Crystal record: Zn2CuGaSe4 (Amm2)

This crystal was modelled from Be2CuGaSe4 (I-42m; itself a constructed crystal) by replacing Be by Zn, then rearranging the Cu and Ga atoms into a pattern of space group Amm2.

Method
The geometry is from r2SCAN (VASP, 520 eV cutoff) under symmetry constraints. Single-point runs followed with the hybrid HSE06 (VASP). Values from PBEsol (GPAW) follow a separate relaxation.

Computing times, on virtual CPUs of a shared Intel Xeon server
Method | k-points | One run
r2SCAN (VASP) | 6×4×4 | not given
PBEsol (GPAW) | 6×4×4 | 3.6 min on 2 CPUs
SCAN (GPAW) | 6×4×4 | 13 min on 8 CPUs
HSE06 (VASP) | 4×2×2 | not given
One run is the wall time to compute the 8-atom cell from scratch, at fixed geometry with those k-points, plus any analysis of its bands, orbitals and charges, which differs between methods.

Optical values are for the mean permittivity over polarisations, from direct transitions, broadened by 0.1 eV or more, and lack excitons, local fields and phonons. They have a k-mesh of their own (10×8×8), which can leave them a few per cent off. In tests on transparent crystals, the index at 589 nm was typically 11% too high in PBEsol and 6% too high in r2SCAN. In tests on known crystals, the index and extinction at 193 nm were typically 0.1 off, and at times 0.6.

Structure
Orthorhombic, Amm2 (No. 38), with a = 3.989 Å, b = 7.980 Å, c = 11.289 Å
Zn 4e (1/2, 0.228, 0.2509)
Cu 2a (0, 0, 0.0061)
Ga 2a (0, 0, 0.4912)
Se 4d (0, 0.257, 0.3784), 2b (1/2, 0, 0.6261), 2b (1/2, 0, 0.1180)

Zn has 4 Se at 2.36 to 2.59 Å; Ga has 4 Se at 2.41 to 2.51 Å; Cu has 4 Se at 2.36 to 2.42 Å.

Stability
At 0 K, the machine-learned potential MACE-MPA-0 finds no imaginary vibration in a supercell of 16 atoms.

Properties
Property | Method and value
Band gap (eV) | r2SCAN gives 0.00, HSE06 gives 0.19, PBEsol gives 0.00
Formation energy (eV/atom) | r2SCAN gives −0.663, PBEsol gives −0.521
Volume per atom (Å³) | r2SCAN gives 22.46, PBEsol gives 22.14
Reflectance at 589 nm (%) | r2SCAN gives 24.2, PBEsol gives 27.6
Refractive index at 589 nm | r2SCAN gives 2.87, PBEsol gives 3.08
Extinction coefficient at 193 nm | r2SCAN gives 2.22, PBEsol gives 2.41

It has no band gap in r2SCAN. MS1 in the program VASP has no result, as its relaxation didn't settle in 14 steps.